Relaxed structures: SrHf0.75Ti0.25O3/Ba0.5Sr0.5ZrO3 on SrHf0.75Ti0.25O3(001)

Each layer is strained to the substrate's lattice, and an alloy is one ordered cell. In a superlattice, the layers' middles were held while the interfaces relaxed.

Bulk Ba0.5Sr0.5ZrO3, strained in its (001) plane, started from a⁻a⁻c⁺ tilts (Ba0.5Sr0.5ZrO3), relaxed in r2SCAN:
{"group": "P2_1/m", "cell": {"a": 5.716, "b": 8.511, "c": 5.716, "beta": 90.0}, "sites": [["Ba", "2e", 0.4901, 0.25, 0.0099], ["O", "2e", 0.0217, 0.75, 0.0362], ["O", "2e", 0.4637, 0.75, 0.4785], ["O", "4f", 0.2036, 0.0295, 0.2964], ["O", "4f", 0.2915, 0.0001, 0.7915], ["Sr", "2e", 0.0098, 0.75, 0.4901], ["Zr", "2a", 0, 0, 0], ["Zr", "2d", 0.5, 0, 0.5]]}

Bulk Ba0.5Sr0.5ZrO3, strained in its (001) plane, started from a⁻a⁻c⁻ tilts (Ba0.5Sr0.5ZrO3), relaxed in r2SCAN:
{"group": "P2/c", "cell": {"a": 5.716, "b": 5.716, "c": 8.526, "beta": 90.01}, "sites": [["Ba", "2f", 0.5, 0.5, 0.75], ["O", "2e", 0, 0.4994, 0.25], ["O", "2f", 0.5, 0.0004, 0.25], ["O", "4g", 0.1948, 0.1948, 0.9997], ["O", "4g", 0.2984, 0.2984, 0.5002], ["Sr", "2e", 0, 0.0002, 0.25], ["Zr", "2c", 0, 0.5, 0], ["Zr", "2d", 0.5, 0, 0]]}

A superlattice of the two layers (5 Ba, 10 Hf, 72 O, 19 Sr, 3 Ti and 11 Zr atoms), relaxed in r2SCAN:
120
Lattice="5.716 0 0 0 5.716 0 0.0126 -0.0362 49.7676" pbc="T T T"
Zr 5.708 0.005 0.036
O 3.997 1.158 0.037
Hf 2.879 2.877 -0.005
O 4.603 3.968 0.222
O 2.711 2.856 2.119
Ba 2.86 5.709 2.113
O 0.079 0.057 2.15
Sr 0.035 2.825 2.168
O 4.585 1.734 4.235
O 4.016 4.551 4.216
Zr 0.003 -0.002 4.273
O 1.708 1.145 4.299
Zr 2.846 2.854 4.256
O 1.103 3.966 4.313
O 5.694 0.014 6.398
Sr 5.701 2.845 6.4
O 2.886 2.861 6.392
Ba 2.861 5.708 6.392
Zr 5.716 0.001 8.526
O 4.01 1.153 8.528
O 1.113 1.745 8.524
Zr 2.858 2.859 8.526
O 4.603 3.972 8.528
O 1.706 4.565 8.525
O 0.002 0.001 10.658
Ba 2.858 0.001 10.658
O 2.854 2.859 10.658
Sr 5.717 2.859 10.658
Zr 5.716 0.001 12.789
O 1.706 1.153 12.791
O 4.603 1.746 12.787
Zr 2.858 2.859 12.789
O 1.113 3.973 12.791
O 4.01 4.565 12.788
Ba 2.858 0.001 14.921
O 5.714 0.001 14.921
O 2.862 2.859 14.921
Sr 5.715 2.859 14.921
Zr 5.719 0.004 17.048
O 1.108 1.749 17.028
O 1.709 4.572 17.032
O 4.014 1.162 17.081
Zr 2.852 2.864 17.052
O 4.595 3.979 17.058
Sr 0.032 2.894 19.148
Ba 2.859 0.015 19.201
O 2.762 2.869 19.182
O 0.048 5.665 19.177
O 4.626 1.768 21.143
Zr 5.711 0.009 21.305
Zr 2.873 2.86 21.318
O 3.972 4.602 21.332
O 1.121 3.978 21.373
O 1.727 1.133 21.458
Sr 2.899 0.029 23.421
O 5.512 0.028 23.393
O 3.076 2.782 23.411
Sr 5.687 2.866 23.377
O 1.13 1.722 25.313
O 1.719 4.561 25.284
Hf 0.014 -0.012 25.452
Hf 2.847 2.837 25.49
O 4.562 4.003 25.627
O 4.008 1.137 25.67
O 0.306 0.024 27.498
Sr 5.714 2.769 27.545
O 2.584 2.9 27.57
Sr 2.862 5.612 27.561
O 4.19 1.391 29.307
O 4.321 4.173 29.307
Hf 5.719 -0.007 29.519
Ti 2.87 2.854 29.53
O 1.406 1.524 29.736
O 1.541 4.312 29.742
Sr 2.853 0.092 31.487
O 3.17 2.803 31.484
Sr 0.016 2.938 31.481
O 5.387 5.643 31.538
O 1.179 1.674 33.322
O 1.691 4.529 33.338
Hf 5.721 -0.013 33.57
Hf 2.863 2.845 33.57
O 4.034 1.161 33.802
O 4.546 4.017 33.818
O 0.343 0.051 35.603
Sr 5.712 2.748 35.655
O 2.555 2.883 35.659
Sr 2.875 5.594 35.653
O 4.182 1.372 37.399
O 4.33 4.157 37.387
Hf 5.723 -0.018 37.619
Ti 2.865 2.84 37.619
O 1.547 4.307 37.84
O 1.4 1.522 37.852
Sr 2.855 0.085 39.586
O 3.175 2.796 39.58
Sr 0.018 2.931 39.584
O 5.386 5.628 39.636
O 1.182 1.666 41.416
O 1.698 4.522 41.45
Hf 5.723 -0.02 41.669
Hf 2.869 2.834 41.667
O 4.031 1.144 41.887
O 4.555 4.003 41.921
O 0.335 0.065 43.701
Sr 5.719 2.747 43.766
O 2.571 2.844 43.755
Sr 2.876 5.599 43.751
O 4.203 1.38 45.543
O 4.309 4.171 45.488
Hf 0.013 -0.033 45.72
Ti 2.858 2.83 45.714
O 1.525 4.27 45.888
O 1.424 1.49 45.959
Sr 2.88 0.039 47.666
Sr 0.012 2.898 47.712
O 3.125 2.855 47.678
O 5.456 5.586 47.742
O 1.728 4.533 49.6
O 1.172 1.685 49.66
